Relaxed structures: Cmme Pb2OClF(010) on F-43m GaAs(100)

1 cell of Pb2OClF(010) on 2 of GaAs(100), with [001] along [001]; the film is strained by −1.3% and −1.5% in the plane and +1.4% along its normal. The learned potential PET-MAD placed the film on the substrate, for up to three pairs of terminations. DFT then relaxed up to 6 Å on each side of the interface, with the rest of the substrate held and the rest of the film rigid, and the same atoms of each slab alone.

The interface (16 As, 6 Cl, 6 F, 16 Ga, 6 O and 12 Pb atoms), relaxed in r2SCAN+rVV10:
62
Lattice="3.9949 3.9949 0 -3.9949 3.9949 0 0 0 56" pbc="T T F"
As 0.002 5.972 7.154
Ga -1.498 5.989 8.94
Ga 1.494 5.989 8.947
As -1.999 3.994 10.266
As 1.998 3.991 10.267
Ga 0 0.022 11.699
Ga -0.001 3.974 11.698
As 0 1.998 13.114
As 0 5.992 13.114
Ga -1.998 1.998 14.527
Ga 1.998 1.998 14.527
As -1.998 3.995 15.939
As 1.997 3.995 15.939
Ga 0 0 17.352
Ga 0 3.995 17.352
As 0 1.998 18.764
As 0 5.992 18.764
Ga -1.998 1.998 20.176
Ga 1.998 1.998 20.176
As -1.998 3.995 21.589
As 1.997 3.995 21.589
Ga 0 0 23.001
Ga 0 3.995 23.001
As 0 1.999 24.415
As 0 5.992 24.403
Ga -1.986 5.996 25.821
Ga 1.985 5.991 25.822
As -1.99 3.995 27.226
As 2.01 3.996 27.236
Ga 0.018 0.244 28.63
Ga 0.008 3.751 28.618
Cl -0.029 5.965 29.824
As -0.09 2.002 30.259
Pb 1.819 3.749 32.023
Pb -1.984 4.017 32.059
O -0.049 3.93 33.338
O -2.023 5.921 33.392
F 1.919 5.949 33.364
F -0.027 7.908 33.384
Pb 0.053 2.042 34.681
Pb -0.147 5.798 34.703
Cl 1.848 3.813 36.518
Cl -1.961 4 36.516
Pb 0.059 2.014 38.348
Pb -0.17 5.796 38.35
O -0.057 3.906 39.672
O -2.055 5.905 39.68
F 1.942 5.902 39.674
F -0.054 7.901 39.677
Pb 1.826 3.797 41.002
Pb -1.94 4.011 41.001
Cl 0.036 2.002 42.837
Cl -0.15 5.81 42.838
Pb 1.838 3.808 44.678
Pb -1.931 4.035 44.718
O 1.95 1.952 46.033
O -0.023 3.922 46.03
F 3.926 3.95 46.003
F 1.986 5.898 46.005
Pb 0.018 1.988 47.334
Pb -0.213 5.752 47.387
Cl -1.937 4.033 48.827

The strained slab of Cmme Pb2OClF(010) alone (6 Cl, 6 F, 6 O and 12 Pb atoms), relaxed in r2SCAN+rVV10:
30
Lattice="3.9949 3.9949 0 -3.9949 3.9949 0 0 0 32" pbc="T T F"
Cl -0.184 5.779 6.89
Pb -1.896 4.065 8.317
Pb 1.865 3.831 8.359
O -0.07 3.865 9.664
F 3.885 3.92 9.689
O -2.097 5.891 9.664
F 1.954 5.851 9.689
Pb 0.042 2.008 11.019
Pb -0.18 5.781 10.971
Cl 1.852 3.814 12.839
Cl -1.957 4.001 12.837
Pb 0.063 2.015 14.669
Pb -0.166 5.797 14.671
O -0.053 3.907 15.993
O -2.051 5.906 16.001
F 1.946 5.903 15.995
F -0.05 7.902 15.998
Pb 1.83 3.798 17.324
Pb -1.936 4.012 17.323
Cl 0.04 2.004 19.158
Cl -0.146 5.812 19.159
Pb 1.842 3.809 20.999
Pb -1.927 4.037 21.04
F 3.93 3.951 22.325
F 1.99 5.899 22.326
O -0.019 3.923 22.351
O -2.041 5.948 22.354
Pb 0.022 1.989 23.655
Pb -0.209 5.753 23.709
Cl -1.933 4.034 25.148

The interface (16 As, 6 Cl, 6 F, 16 Ga, 6 O and 12 Pb atoms), relaxed in r2SCAN+rVV10:
62
Lattice="3.9949 3.9949 0 -3.9949 3.9949 0 0 0 53.76" pbc="T T F"
Ga -3.994 3.994 6.57
As -0.006 2.286 6.665
As -0.003 5.702 6.664
Ga 1.994 1.995 8.172
Ga 1.993 5.991 8.171
As -2 3.992 9.62
As 1.999 3.991 9.618
Ga 0 0 11.027
Ga 0 3.995 11.027
As 0 1.998 12.44
As 0 5.992 12.44
Ga -1.998 1.998 13.852
Ga 1.998 1.998 13.852
As -1.998 3.995 15.264
As 1.997 3.995 15.264
Ga 0 0 16.677
Ga 0 3.995 16.677
As 0 1.998 18.089
As 0 5.992 18.089
Ga -1.998 1.998 19.502
Ga 1.998 1.998 19.502
As -1.998 3.995 20.914
As 1.997 3.995 20.914
Ga -0.001 0.003 22.336
Ga 0 3.999 22.321
As -0.002 2.013 23.731
As -0.005 5.985 23.746
Ga -2.007 5.976 25.172
Ga 1.999 5.976 25.165
As -2.282 3.993 26.666
As 2.287 4.005 26.653
Ga 0.005 3.817 26.999
Cl 0.037 2.38 29.024
Pb -2.029 4.338 30.376
Pb 2.162 4.54 30.361
O 0.035 0.396 31.672
O -1.985 2.418 31.691
F 2.057 2.406 31.699
F 0.024 4.438 31.719
Pb -0.079 2.302 32.998
Pb 0.154 6.532 33.038
Cl -2.041 4.335 34.844
Cl 2.14 4.522 34.842
Pb -0.064 2.323 36.676
Pb 0.165 6.531 36.674
O 0.05 0.433 37.998
O -1.948 2.432 38.006
F 2.048 2.429 38.001
F 0.052 4.429 38.004
Pb -2.063 4.319 39.329
Pb 2.161 4.533 39.328
Cl -0.043 2.338 41.164
Cl 0.142 6.52 41.163
Pb -2.051 4.33 43.004
Pb 2.17 4.558 43.045
F 2.092 2.425 44.331
F 0.038 4.472 44.33
O 0.083 0.449 44.356
O -1.939 2.474 44.359
Pb -0.106 2.28 45.714
Pb 0.124 6.505 45.66
Cl 2.165 4.555 47.153
